Relaxed structures from a DFT study of these cases:
- tricarbonyl(trimethylenemethane)ruthenium adsorbed on a full inhibitor layer of butylphosphonic acid (bound by BuPO3H2 + OH* → PC4H10O3* + H2O; 1.4 per nm²) on amorphous WO3 with 4.1 OH per nm² (a model of tungsten's native oxide)
- the reaction O-H* + Ru(tmm)(CO)3 → O-Ru(CO)3(tmm·H)* (Ru(tmm)(CO)3 = tricarbonyl(trimethylenemethane)ruthenium) at a full inhibitor layer of butylphosphonic acid (bound by BuPO3H2 + OH* → PC4H10O3* + H2O; 1.4 per nm²) on amorphous WO3 with 4.1 OH per nm² (a model of tungsten's native oxide)
- the reaction Ru(tmm)(CO)3 → Ru(tmm)(CO)2* + CO (Ru(tmm)(CO)3 = tricarbonyl(trimethylenemethane)ruthenium) at a full inhibitor layer of butylphosphonic acid (bound by BuPO3H2 + OH* → PC4H10O3* + H2O; 1.4 per nm²) on amorphous WO3 with 4.1 OH per nm² (a model of tungsten's native oxide)
- the reaction [C4H10O3P]* + Ru(tmm)(CO)3 → [C4H10O3P]Ru(tmm)(CO)2* + CO (Ru(tmm)(CO)3 = tricarbonyl(trimethylenemethane)ruthenium) at a full inhibitor layer of butylphosphonic acid (bound by BuPO3H2 + OH* → PC4H10O3* + H2O; 1.4 per nm²) on amorphous WO3 with 4.1 OH per nm² (a model of tungsten's native oxide)
- tricarbonyl(trimethylenemethane)ruthenium adsorbed on a full inhibitor layer of butylphosphonic acid (bound by BuPO3H2 + OH* → PC4H10O3* + H2O; 1.4 per nm²), less one molecule per cell, on amorphous WO3 with 4.1 OH per nm² (a model of tungsten's native oxide)
- the reaction O-H* + Ru(tmm)(CO)3 → O-Ru(CO)3(tmm·H)* (Ru(tmm)(CO)3 = tricarbonyl(trimethylenemethane)ruthenium) at a full inhibitor layer of butylphosphonic acid (bound by BuPO3H2 + OH* → PC4H10O3* + H2O; 1.4 per nm²), less one molecule per cell, on amorphous WO3 with 4.1 OH per nm² (a model of tungsten's native oxide)
- the reaction Ru(tmm)(CO)3 → Ru(tmm)(CO)2* + CO (Ru(tmm)(CO)3 = tricarbonyl(trimethylenemethane)ruthenium) at a full inhibitor layer of butylphosphonic acid (bound by BuPO3H2 + OH* → PC4H10O3* + H2O; 1.4 per nm²), less one molecule per cell, on amorphous WO3 with 4.1 OH per nm² (a model of tungsten's native oxide)
- the reaction [C4H10O3P]* + Ru(tmm)(CO)3 → [C4H10O3P]Ru(tmm)(CO)2* + CO (Ru(tmm)(CO)3 = tricarbonyl(trimethylenemethane)ruthenium) at a full inhibitor layer of butylphosphonic acid (bound by BuPO3H2 + OH* → PC4H10O3* + H2O; 1.4 per nm²), less one molecule per cell, on amorphous WO3 with 4.1 OH per nm² (a model of tungsten's native oxide)

They can include metastable forms and reference structures, such as a clean host or a free molecule. Learned potentials proposed many of the starting structures, and made any amorphous part.

A slab (C10H21O79PRuW24), relaxed in r2SCAN+rVV10 with the first 41 atoms held:
136
Lattice="13 0 0 -6.5 11.2583 0 0 0 30" pbc="T T F"
O 9.265 6.312 6
O 4.03 7.802 6.834
O 5.083 1.396 6.901
O 6.802 7.093 6.995
W 8.525 6.497 7.505
O 9.619 2.319 7.848
W 5.19 7.299 7.954
O -4.59 11.031 8.09
O 8.461 4.839 8.161
O -3.351 7.589 8.39
W 5.209 1.922 8.495
O -0.436 8.037 8.541
O 4.078 3.421 8.591
O 6.772 2.964 8.651
O 0 2.267 8.779
O 4.562 5.848 8.786
O 1.914 5.646 9.039
W 8.707 3.062 9.056
O 5.324 8.605 9.173
O 6.236 0.538 9.312
O -2.498 9.727 9.434
O 3.776 1.086 9.534
O 7.17 6.813 9.628
W -1.751 8.041 9.59
W 3.143 4.679 9.686
W -3.952 10.958 9.659
O -5.116 9.355 10.006
O -2.032 6.262 10.066
O 8.383 1.628 10.191
O 9.856 3.882 10.182
O 2.038 3.284 10.321
W 0.402 2.379 10.408
O 1.269 0.734 10.642
W 6.707 8.163 10.662
O -0.513 4.042 10.75
W 7.045 0.512 11.014
O 11.819 1.503 11.228
O 2.555 7.682 11.188
O 1.342 10.29 11.179
O 3.686 5.254 11.291
O -0.996 8.367 11.286
O 5.679 9.828 11.306
W -1.928 4.965 11.417
O 5.264 7.303 11.639
O 5.401 0.174 11.765
O -3.484 10.376 11.77
O 9.245 5.731 11.984
O 7.738 7.872 12.199
W 5.101 11.231 12.203
O -1.008 6.095 12.444
W 3.569 7.043 12.382
O 7.26 1.712 12.513
O 3.272 1.656 12.603
O 10.567 3.703 12.73
O 3.443 10.991 12.697
O 0.648 2.671 12.753
W 3.884 0.113 12.954
W -0.711 8.161 13.218
O -2.713 7.71 13.334
O 1.025 8.774 13.299
W 8.771 6.791 13.353
O 2.316 6.067 13.503
O 3.597 8.473 13.57
O -1.374 9.704 13.684
O 6.072 11.215 13.666
O 7.245 5.882 14.038
O 4.617 5.841 14.082
O 5.316 0.931 14.248
W 6.811 1.881 14.312
O 7.944 0.05 14.434
W 0.782 3.129 14.438
O 2.635 3.537 14.361
O 6.104 3.473 14.391
W 2.355 9.772 14.396
O 8.672 2.87 14.484
O 9.709 5.439 14.524
O -3.715 10.896 14.515
W 10.235 3.692 14.588
O -0.787 4.047 14.606
O 10.961 1.808 14.766
O -0.54 7.297 14.814
O 8.285 8.159 14.878
W 3.017 5.258 15.091
O 3.948 10.495 15.344
O 0.492 1.674 15.41
W 6.049 5.503 15.42
H -0.857 6.68 15.525
W -4.645 9.782 15.617
W 11.777 0.451 15.676
O 1.261 4.611 15.85
O 1.799 9.027 15.831
O 6.69 10.389 16.061
O 4.395 4.667 16.151
O 2.71 6.701 16.167
H 2.118 7.492 16.188
O 7.158 1.771 16.27
H 0.521 5.123 16.301
O 6.054 6.981 16.253
H 7.973 1.307 16.497
O 10.364 3.838 16.528
H 7.184 3.564 16.625
O 7.113 4.542 16.614
O 3.019 1.735 16.882
O -0.859 5.672 16.896
O -0.897 9.332 16.996
O -3.786 9.635 17.071
C 4.099 1.472 17.193
O 11.493 0.981 17.284
H 8.836 6.298 17.341
C -0.812 10.45 17.255
P -1.729 4.637 17.541
Ru 5.777 0.972 17.871
H -2.838 7.322 17.883
H -1.097 2.605 18.017
O -0.855 3.53 18.24
C -3.57 6.583 18.216
C -2.826 5.351 18.745
H 8.102 8.128 18.843
H 6.781 5.974 18.866
H 6.952 3.327 19.01
H 8.369 1.28 19.065
H 9.486 4.561 19.063
C 7.479 0.708 19.316
C 6.103 2.708 19.278
C 8.514 7.21 19.266
H 5.199 3.239 19.551
H -2.209 5.612 19.612
H 1.15 10.947 19.635
C 7.375 6.307 19.72
C 6.336 1.408 19.809
C 5.148 0.588 19.89
H -3.883 7.516 20.129
H 4.213 1.061 20.165
H 7.736 5.419 20.244
H -1.246 10.814 20.2
H 6.71 6.835 20.405

A slab (C4H15O77PW24), relaxed in r2SCAN+rVV10 with the first 41 atoms held:
121
Lattice="13 0 0 -6.5 11.2583 0 0 0 27.5" pbc="T T F"
O 9.265 6.312 6
O 4.03 7.802 6.834
O 5.083 1.396 6.901
O 6.802 7.093 6.995
W 8.525 6.497 7.505
O 9.619 2.319 7.848
W 5.19 7.299 7.954
O -4.59 11.031 8.09
O 8.461 4.839 8.161
O -3.351 7.589 8.39
W 5.209 1.922 8.495
O -0.436 8.037 8.541
O 4.078 3.421 8.591
O 6.772 2.964 8.651
O 0 2.267 8.779
O 4.562 5.848 8.786
O 1.914 5.646 9.039
W 8.707 3.062 9.056
O 5.324 8.605 9.173
O 6.236 0.538 9.312
O -2.498 9.727 9.434
O 3.776 1.086 9.534
O 7.17 6.813 9.628
W -1.751 8.041 9.59
W 3.143 4.679 9.686
W -3.952 10.958 9.659
O -5.116 9.355 10.006
O -2.032 6.262 10.066
O 8.383 1.628 10.191
O 9.856 3.882 10.182
O 2.038 3.284 10.321
W 0.402 2.379 10.407
O 1.269 0.734 10.642
W 6.707 8.163 10.662
O -0.513 4.042 10.75
W 7.045 0.512 11.014
O 11.819 1.503 11.228
O 2.555 7.682 11.188
O 1.342 10.29 11.179
O 3.686 5.254 11.291
O -0.996 8.367 11.286
O 5.677 9.831 11.313
W -1.926 4.965 11.418
O 5.261 7.306 11.64
O 5.386 0.174 11.744
O -3.494 10.376 11.763
O 9.241 5.723 11.98
O 7.737 7.865 12.196
W 5.101 11.234 12.21
O -1.008 6.094 12.448
W 3.57 7.045 12.382
O 7.271 1.662 12.53
O 3.257 1.675 12.559
O 10.574 3.701 12.73
O 3.446 10.991 12.715
O 0.643 2.666 12.758
W 3.876 0.139 12.926
W -0.719 8.174 13.213
W 8.773 6.783 13.348
O -2.714 7.708 13.321
O 1.018 8.785 13.309
O 2.312 6.061 13.5
O 3.585 8.47 13.575
O -1.39 9.713 13.674
O 6.078 11.218 13.671
O 7.247 5.882 14.041
O 4.614 5.847 14.082
O 5.284 0.943 14.223
W 6.789 1.885 14.336
W 0.777 3.132 14.44
O 2.631 3.532 14.37
O 6.108 3.488 14.357
W 2.351 9.777 14.409
O 7.938 0.048 14.469
O 8.669 2.874 14.469
O 9.711 5.439 14.521
O -3.742 10.923 14.486
W 10.228 3.685 14.586
O -0.787 4.054 14.609
O 10.973 1.806 14.772
O -0.559 7.323 14.827
O -4.713 8.162 14.863
W 3.014 5.263 15.087
O 0.513 1.68 15.43
W 6.05 5.499 15.418
O 3.955 10.487 15.353
H -0.872 6.658 15.491
W -4.629 9.787 15.594
W 11.785 0.445 15.678
O 1.784 9.026 15.841
O 1.261 4.614 15.857
O 4.391 4.662 16.141
O 6.714 10.394 16.071
O 7.031 1.809 16.246
O 2.714 6.705 16.166
H 2.133 7.507 16.178
H 0.522 5.127 16.306
O 6.054 6.977 16.253
O 10.358 3.835 16.523
H 7.158 3.547 16.641
O 7.095 4.527 16.616
H 7.507 1.077 16.65
O -0.869 5.673 16.899
O -3.713 9.648 17.016
O 11.513 0.972 17.289
H 8.826 6.286 17.335
P -1.738 4.631 17.537
H -2.856 7.311 17.89
H -1.108 2.601 18.017
O -0.859 3.525 18.233
C -3.587 6.567 18.215
C -2.84 5.337 18.743
H 6.709 6.051 18.795
H 8.111 8.13 18.861
H 9.475 4.545 19.055
C 8.491 7.187 19.264
H -2.225 5.6 19.611
C 7.318 6.302 19.665
H 7.646 5.367 20.125
H -3.917 7.452 20.147
H 6.678 6.81 20.388

A slab (C11H21O80PRuW24), relaxed in r2SCAN+rVV10 with the first 41 atoms held:
138
Lattice="13 0 0 -6.5 11.2583 0 0 0 30" pbc="T T F"
O 9.265 6.312 6
O 4.03 7.802 6.834
O 5.083 1.396 6.901
O 6.802 7.093 6.995
W 8.525 6.497 7.505
O 9.619 2.319 7.848
W 5.19 7.299 7.954
O -4.59 11.031 8.09
O 8.461 4.839 8.161
O -3.351 7.589 8.39
W 5.209 1.922 8.495
O -0.436 8.037 8.541
O 4.078 3.421 8.591
O 6.772 2.964 8.651
O 0 2.267 8.779
O 4.562 5.848 8.786
O 1.914 5.646 9.039
W 8.707 3.062 9.056
O 5.324 8.605 9.173
O 6.236 0.538 9.312
O -2.498 9.727 9.434
O 3.776 1.086 9.534
O 7.17 6.813 9.628
W -1.751 8.041 9.59
W 3.143 4.679 9.686
W -3.952 10.958 9.659
O -5.116 9.355 10.006
O -2.032 6.262 10.066
O 8.383 1.628 10.191
O 9.856 3.882 10.182
O 2.038 3.284 10.321
W 0.402 2.379 10.408
O 1.269 0.734 10.642
W 6.707 8.163 10.662
O -0.513 4.042 10.75
W 7.045 0.512 11.014
O 11.819 1.503 11.228
O 2.555 7.682 11.188
O 1.342 10.29 11.179
O 3.686 5.254 11.291
O -0.996 8.367 11.286
O 5.675 9.826 11.311
W -1.932 4.949 11.435
O 5.262 7.304 11.638
O 5.394 0.159 11.758
O -3.484 10.386 11.771
O 9.237 5.706 11.996
O 7.737 7.873 12.2
W 5.099 11.235 12.2
O -0.999 6.097 12.429
W 3.57 7.049 12.383
O 7.275 1.661 12.522
O 3.253 1.685 12.56
O 3.439 11.013 12.703
O 0.551 2.673 12.817
O 10.631 3.726 12.789
W 3.884 0.156 12.933
W -0.714 8.198 13.18
W 8.78 6.795 13.346
O -2.708 7.719 13.273
O 1.013 8.81 13.306
O 2.293 6.096 13.516
O 3.589 8.487 13.554
O -1.385 9.702 13.747
O 6.076 11.24 13.659
O 7.245 5.913 14.048
O 4.594 5.854 14.073
O 5.297 0.97 14.218
W 6.8 1.918 14.332
O 6.13 3.524 14.319
O 2.554 3.583 14.304
W 2.368 9.805 14.398
O 7.935 0.06 14.481
O 8.686 2.898 14.451
W 0.732 3.145 14.491
O 9.721 5.473 14.546
O -3.733 10.944 14.484
W 10.228 3.722 14.666
O -0.765 4.185 14.716
O -0.539 7.185 14.743
H -0.709 6.226 14.757
O 11.024 1.861 14.851
O -4.648 8.158 14.887
W 3 5.278 15.087
O 3.978 10.503 15.291
W 6.04 5.526 15.415
O 0.53 1.673 15.473
W -4.592 9.794 15.598
W 11.816 0.434 15.683
O 1.827 9.025 15.829
O 1.345 4.516 16.001
O 6.735 10.37 16.038
O 4.385 4.65 16.11
O 7.023 1.872 16.233
O 2.704 6.71 16.168
O 6.002 7.016 16.223
H 2.164 7.547 16.161
O 10.27 3.836 16.563
O 7.077 4.574 16.629
H 7.22 1.061 16.715
H 7.13 3.594 16.678
H 0.717 4.816 16.688
O -3.673 9.711 17.022
O -0.529 10.501 17.163
O 11.498 0.78 17.327
C -0.704 9.401 17.345
H -2.792 6.835 17.435
H 2.462 2.877 17.553
O -0.619 4.059 17.889
P -2.108 3.924 18.02
H 7.922 7.672 18.221
H 2.466 5.309 18.257
H 10.787 1.818 18.424
C -2.546 6.641 18.486
C 2.427 2.616 18.604
H -1.461 6.736 18.58
H 8.969 5.052 18.683
H 2.6 1.574 18.846
O 10.376 2.648 18.761
C -2.967 5.224 18.868
H -2.867 8.664 19.098
C 2.401 4.958 19.279
C 8.244 7.65 19.266
C -3.235 7.675 19.374
C 2.75 3.608 19.575
Ru 0.688 3.544 19.716
H 7.815 6.753 19.718
H 7.8 8.509 19.769
H -2.794 5.047 19.935
H 2.553 5.71 20.043
C -0.144 1.935 20.214
H -2.933 7.505 20.413
O 12.455 0.922 20.588
C 2.433 3.217 20.928
C -0.229 4.635 20.937
H 2.587 2.185 21.217
H 2.569 3.944 21.72
O -0.709 5.301 21.747

A slab (C10H21O79PRuW24), relaxed in r2SCAN+rVV10 with the first 41 atoms held:
136
Lattice="13 0 0 -6.5 11.2583 0 0 0 30" pbc="T T F"
O 9.265 6.312 6
O 4.03 7.802 6.834
O 5.083 1.396 6.901
O 6.802 7.093 6.995
W 8.525 6.497 7.505
O 9.619 2.319 7.848
W 5.19 7.299 7.954
O -4.59 11.031 8.09
O 8.461 4.839 8.161
O -3.351 7.589 8.39
W 5.209 1.922 8.495
O -0.436 8.037 8.541
O 4.078 3.421 8.591
O 6.772 2.964 8.651
O 0 2.267 8.779
O 4.562 5.848 8.786
O 1.914 5.646 9.039
W 8.707 3.062 9.056
O 5.324 8.605 9.173
O 6.236 0.538 9.312
O -2.498 9.727 9.434
O 3.776 1.086 9.534
O 7.17 6.813 9.628
W -1.751 8.041 9.59
W 3.143 4.679 9.686
W -3.952 10.958 9.659
O -5.116 9.355 10.006
O -2.032 6.262 10.066
O 8.383 1.628 10.191
O 9.856 3.882 10.182
O 2.038 3.284 10.321
W 0.402 2.379 10.408
O 1.269 0.734 10.642
W 6.707 8.163 10.662
O -0.513 4.042 10.75
W 7.045 0.512 11.014
O 11.819 1.503 11.228
O 2.555 7.682 11.188
O 1.342 10.29 11.179
O 3.686 5.254 11.291
O -0.996 8.367 11.286
O 5.676 9.827 11.308
W -1.931 4.95 11.433
O 5.262 7.306 11.64
O 5.395 0.157 11.757
O -3.484 10.384 11.767
O 9.236 5.704 11.997
O 7.736 7.869 12.2
W 5.101 11.234 12.2
O -0.999 6.097 12.429
W 3.569 7.049 12.384
O 7.271 1.669 12.523
O 3.256 1.686 12.551
O 3.441 11.008 12.7
O 0.559 2.666 12.807
O 10.632 3.723 12.785
W 3.881 0.155 12.929
W -0.716 8.197 13.181
W 8.778 6.792 13.348
O -2.709 7.716 13.274
O 1.012 8.811 13.307
O 2.292 6.097 13.513
O 3.587 8.485 13.56
O -1.388 9.701 13.74
O 6.078 11.233 13.659
O 7.245 5.905 14.05
O 4.595 5.85 14.074
O 5.293 0.964 14.218
W 6.8 1.905 14.334
O 6.125 3.51 14.348
O 2.561 3.587 14.292
W 2.365 9.802 14.398
O 7.947 0.069 14.47
O 8.691 2.897 14.455
W 0.74 3.141 14.481
O 9.724 5.469 14.546
O -3.741 10.947 14.474
W 10.235 3.718 14.66
O -0.753 4.184 14.701
O -0.541 7.183 14.745
O 11.031 1.859 14.837
H -0.697 6.222 14.75
O -4.652 8.158 14.884
W 2.997 5.279 15.087
O 3.977 10.503 15.295
W 6.04 5.524 15.419
O 0.534 1.673 15.465
W -4.593 9.796 15.593
W 11.818 0.433 15.681
O 1.809 9.042 15.832
O 1.352 4.506 15.999
O 6.735 10.373 16.043
O 4.38 4.661 16.12
O 7.041 1.843 16.238
O 2.692 6.72 16.155
O 6.008 7.014 16.225
H 2.138 7.545 16.155
O 10.299 3.832 16.559
O 7.08 4.573 16.634
H 7.476 1.106 16.679
H 7.14 3.593 16.672
H 0.718 4.777 16.697
O -3.665 9.714 17.008
O 11.495 0.797 17.32
H -2.742 6.876 17.396
H 2.54 2.947 17.569
O -0.576 4.08 17.867
P -2.066 3.951 18.007
H 2.477 5.391 18.246
H 7.995 7.703 18.267
H 10.824 1.852 18.44
C -2.47 6.681 18.441
H -1.38 6.754 18.51
C 2.499 2.7 18.623
H 9.024 5.114 18.654
O 10.425 2.688 18.777
C -2.909 5.272 18.838
H 2.697 1.666 18.88
H -2.753 8.711 19.047
C 2.413 5.049 19.271
C -3.117 7.728 19.346
C 8.359 7.71 19.299
C 2.792 3.711 19.584
Ru 0.731 3.6 19.709
H 7.944 6.831 19.795
H 7.94 8.588 19.791
H -2.739 5.106 19.906
H 2.545 5.813 20.027
C -0.07 1.973 20.2
H -2.776 7.564 20.374
O -0.455 0.952 20.569
C 2.473 3.327 20.938
C -0.22 4.668 20.926
H 2.65 2.301 21.239
H 2.584 4.065 21.723
O -0.723 5.315 21.738
